Relaxed surfaces of TcNa3O5 (P4/nmm)

Miller indices refer to the conventional cell with roughly a = 7.7 Å, c = 4.5 Å. A slab's termination, or an adsorbate's site, needn't be the most stable one. Unless it was free, the lattice is the bulk crystal's, which may come from another functional.

A (101) slab (18 Na, 30 O and 6 Tc atoms), relaxed in r2SCAN+rVV10 with the first 20 atoms held:
54
Lattice="7.3491 0 0 0 8.8188 0 0 0 27.0069" pbc="T T F"
Na 0 2.695 11.472
Na 3.675 2.695 11.472
O 5.512 4.946 11.543
O 5.512 7.647 12.446
Na 1.837 5.573 12.488
O 1.837 3.356 12.624
Tc 5.512 5.906 12.989
O 3.76 6.187 13.414
O 7.263 6.187 13.414
Na 0 8.451 13.503
Na 3.675 8.451 13.503
O 0.086 1.896 13.593
O 3.589 1.896 13.593
Tc 1.837 2.178 14.018
O 5.512 4.728 14.382
Na 5.512 2.511 14.519
O 1.837 0.437 14.561
O 1.837 3.138 15.464
Na 0 5.389 15.535
Na 3.675 5.389 15.535
O 5.485 2.216 7.509
Na 4.17 0.397 7.846
O 5.496 4.921 8.401
O 2.044 0.57 8.535
Na 1.768 2.751 8.495
Tc 5.501 3.217 8.915
O 3.717 3.445 9.334
O 7.266 3.49 9.365
Na 7.237 5.774 9.614
O 3.713 7.917 9.59
O 0.179 8.05 9.573
Na 3.854 5.7 9.747
Tc 1.918 8.272 9.937
O 5.502 2.048 10.341
O 1.886 6.487 10.424
Na 5.608 8.673 10.504
O 1.945 0.407 11.397
O 5.62 7.677 15.61
Na 1.933 8.23 16.503
O 5.561 1.597 16.583
O 1.827 6.036 16.666
Tc 5.593 8.631 17.069
Na 0.179 2.384 17.26
O 3.854 0.034 17.434
O 0.038 0.167 17.417
Na 3.562 2.309 17.393
O 3.592 4.594 17.642
O 0.043 4.638 17.673
Tc 1.826 4.867 18.092
Na 5.442 5.333 18.512
O 5.719 7.513 18.472
O 1.822 3.163 18.606
Na 0.495 7.686 19.161
O 1.81 5.868 19.498

A (101) slab (30 Na, 50 O and 10 Tc atoms), relaxed in r2SCAN+rVV10 with the first 34 atoms held:
90
Lattice="7.3491 0 0 0 8.8188 0 0 0 35.1314" pbc="T T F"
O 0.086 1.896 13.593
O 3.589 1.896 13.593
Tc 1.837 2.178 14.018
O 5.512 4.728 14.382
Na 5.512 2.511 14.519
O 1.837 0.437 14.561
O 1.837 3.138 15.464
Na 0 5.389 15.535
Na 3.675 5.389 15.535
O 5.512 7.64 15.605
O 5.512 1.523 16.509
Na 1.837 8.267 16.55
O 1.837 6.05 16.687
Tc 5.512 8.6 17.052
O 3.76 0.063 17.477
O 7.263 0.063 17.477
Na 0 2.327 17.566
Na 3.675 2.327 17.566
O 0.086 4.591 17.655
O 3.589 4.591 17.655
Tc 1.837 4.873 18.08
O 5.512 7.422 18.445
O 1.837 3.131 18.623
Na 5.512 5.205 18.581
O 1.837 5.832 19.527
Na 0 8.084 19.597
Na 3.675 8.084 19.597
O 5.512 1.516 19.667
Na 1.837 2.143 20.612
O 5.512 4.217 20.571
O 1.837 8.745 20.749
Tc 5.512 2.476 21.114
O 3.76 2.758 21.539
O 7.263 2.758 21.539
O 5.595 2.002 7.557
Na 4.309 0.161 7.751
O 5.536 4.753 8.343
O 2.177 0.354 8.401
Na 1.751 2.532 8.508
Tc 5.537 3.067 8.917
O 3.738 3.285 9.26
O 7.292 3.379 9.396
Na 7.282 5.696 9.5
O 3.863 7.766 9.56
O 0.296 7.999 9.602
Na 3.932 5.539 9.72
Tc 2.064 8.142 9.864
O 1.968 6.353 10.305
O 5.507 1.996 10.411
Na 5.732 8.62 10.539
O 2.189 0.31 11.3
Na 3.505 2.4 11.352
O 5.61 5.019 11.516
Na 7.164 2.942 11.612
Na 1.831 5.572 12.415
O 5.523 7.679 12.532
O 1.827 3.342 12.615
Tc 5.532 5.928 13.003
Na 3.526 8.437 13.269
O 3.764 6.158 13.368
O 7.283 6.206 13.448
Na 7.196 8.475 13.819
Na 3.522 4.997 21.312
O 3.608 7.267 21.683
O 0.09 7.314 21.764
Na 7.201 5.036 21.862
Tc 1.858 7.545 22.129
O 5.502 1.311 22.516
O 1.849 5.794 22.6
Na 5.506 7.901 22.717
Na 3.49 1.711 23.519
O 1.936 8.453 23.616
Na 7.18 2.254 23.78
O 5.864 4.344 23.831
Na 2.057 4.853 24.593
O 1.833 2.658 24.72
O 5.643 7.119 24.826
Tc 5.738 5.331 25.267
Na 0.257 7.933 25.411
O 3.971 5.473 25.529
O 0.188 5.707 25.571
Na 3.607 7.777 25.631
O 3.617 1.275 25.735
O 0.063 1.368 25.871
Tc 1.862 1.587 26.214
Na 5.425 2.122 26.624
O 5.852 4.299 26.731
O 1.861 8.719 26.789
Na 0.635 4.493 27.381
O 1.92 2.652 27.574
